Relaxed surfaces of ZnPt (P4/mmm)

Miller indices refer to the conventional cell with roughly a = 2.8 Å, c = 3.5 Å. A slab's termination, or an adsorbate's site, needn't be the most stable one. Unless it was free, the lattice is the bulk crystal's, which may come from another functional.

A (101) slab (4 Pt and 4 Zn atoms), relaxed in r2SCAN:
8
Lattice="2.855 0 0 0 4.4946 0 0 0 20.8351" pbc="T T F"
Zn 0 0.184 7.007
Pt 1.427 2.444 7.232
Pt 1.427 0.425 9.29
Zn 0 2.694 9.37
Zn 0 0.855 11.465
Pt 1.427 3.123 11.545
Pt 1.427 1.105 13.603
Zn 0 3.364 13.828

A (101) slab with H added as an adsorbate (1 H, 16 Pt and 16 Zn atoms), relaxed in r2SCAN with the first 16 atoms held:
33
Lattice="5.71 4.4946 0 -5.71 4.4946 0 0 0 20.8351" pbc="T T F"
Zn 0 0.184 5.757
Zn -2.855 4.679 5.757
Zn 0 4.679 5.757
Zn 2.855 4.679 5.757
Pt -1.427 2.444 5.982
Pt 1.427 2.444 5.982
Pt -1.427 6.938 5.982
Pt 1.427 6.938 5.982
Pt -4.282 4.92 8.04
Pt -1.427 4.92 8.04
Pt 1.427 4.92 8.04
Pt 4.282 4.92 8.04
Zn -2.855 2.694 8.12
Zn 0 2.694 8.12
Zn 2.855 2.694 8.12
Zn 0 7.188 8.12
Zn 0 0.842 10.212
Zn -2.838 5.34 10.216
Zn 2.838 5.34 10.216
Zn 0 5.352 10.25
Pt -1.422 3.121 10.301
Pt 1.422 3.121 10.301
Pt -1.428 7.599 10.309
Pt 1.428 7.599 10.309
Pt -4.258 5.563 12.333
Pt 4.258 5.563 12.333
Pt -1.435 5.574 12.438
Pt 1.435 5.574 12.438
Zn -2.857 3.334 12.605
Zn 0 3.253 12.558
Zn 2.857 3.334 12.605
Zn 0 7.87 12.57
H 0 5.247 13.435

A (101) slab with H added as an adsorbate (1 H, 16 Pt and 16 Zn atoms), relaxed in r2SCAN with the first 16 atoms held:
33
Lattice="5.71 4.4946 0 -5.71 4.4946 0 0 0 20.8351" pbc="T T F"
Zn 0 0.184 5.757
Zn -2.855 4.679 5.757
Zn 0 4.679 5.757
Zn 2.855 4.679 5.757
Pt -1.427 2.444 5.982
Pt 1.427 2.444 5.982
Pt -1.427 6.938 5.982
Pt 1.427 6.938 5.982
Pt -4.282 4.92 8.04
Pt -1.427 4.92 8.04
Pt 1.427 4.92 8.04
Pt 4.282 4.92 8.04
Zn -2.855 2.694 8.12
Zn 0 2.694 8.12
Zn 2.855 2.694 8.12
Zn 0 7.188 8.12
Zn 0.003 0.854 10.225
Zn -2.858 5.349 10.225
Zn 0.008 5.344 10.213
Zn 2.847 5.344 10.213
Pt -1.426 3.134 10.303
Pt 1.427 3.069 10.316
Pt -1.429 7.628 10.303
Pt 1.427 7.624 10.303
Pt 1.427 5.622 12.349
Pt -1.409 5.629 12.352
Pt 4.264 5.629 12.352
Pt 1.427 1.154 12.452
Zn -2.838 3.39 12.562
Zn 0.002 3.4 12.599
Zn 2.853 3.4 12.599
Zn -0.017 7.884 12.562
H -4.282 5.01 13.907

A (101) slab with S added as an adsorbate (16 Pt, 1 S and 16 Zn atoms), relaxed in r2SCAN with the first 16 atoms held:
33
Lattice="5.71 4.4946 0 -5.71 4.4946 0 0 0 20.8351" pbc="T T F"
Zn 0 0.184 5.757
Zn -2.855 4.679 5.757
Zn 0 4.679 5.757
Zn 2.855 4.679 5.757
Pt -1.427 2.444 5.982
Pt 1.427 2.444 5.982
Pt -1.427 6.938 5.982
Pt 1.427 6.938 5.982
Pt -4.282 4.92 8.04
Pt -1.427 4.92 8.04
Pt 1.427 4.92 8.04
Pt 4.282 4.92 8.04
Zn -2.855 2.694 8.12
Zn 0 2.694 8.12
Zn 2.855 2.694 8.12
Zn 0 7.188 8.12
Zn 0 5.344 10.201
Zn -2.893 5.36 10.206
Zn 2.893 5.36 10.206
Zn 0 0.88 10.275
Pt -1.452 3.116 10.29
Pt 1.452 3.116 10.29
Pt -1.4 7.643 10.319
Pt 1.4 7.643 10.319
Pt -1.475 5.581 12.31
Pt 1.475 5.581 12.31
Pt -1.431 1.27 12.465
Pt 1.431 1.27 12.465
Zn -2.893 3.421 12.565
Zn 2.893 3.421 12.565
Zn 0 3.483 12.553
Zn 0 7.615 12.685
S 0 0.388 14.111

A (101) slab with S added as an adsorbate (16 Pt, 1 S and 16 Zn atoms), relaxed in r2SCAN with the first 16 atoms held:
33
Lattice="5.71 4.4946 0 -5.71 4.4946 0 0 0 20.8351" pbc="T T F"
Zn 0 0.184 5.757
Zn -2.855 4.679 5.757
Zn 0 4.679 5.757
Zn 2.855 4.679 5.757
Pt -1.427 2.444 5.982
Pt 1.427 2.444 5.982
Pt -1.427 6.938 5.982
Pt 1.427 6.938 5.982
Pt -4.282 4.92 8.04
Pt -1.427 4.92 8.04
Pt 1.427 4.92 8.04
Pt 4.282 4.92 8.04
Zn -2.855 2.694 8.12
Zn 0 2.694 8.12
Zn 2.855 2.694 8.12
Zn 0 7.188 8.12
Zn 0.023 0.863 10.215
Zn -2.878 5.358 10.215
Zn 0.009 5.358 10.198
Zn 2.846 5.358 10.198
Pt -1.447 3.146 10.321
Pt 1.427 3.095 10.276
Pt -1.408 7.64 10.321
Pt 1.427 7.632 10.34
Pt 1.427 5.547 12.328
Pt -1.423 5.602 12.318
Pt 4.278 5.602 12.318
Pt 1.427 1.3 12.406
Zn -0.02 3.411 12.575
Zn 2.875 3.411 12.575
Zn -2.783 3.283 12.681
Zn -0.072 7.778 12.681
S -4.282 4.24 14.151
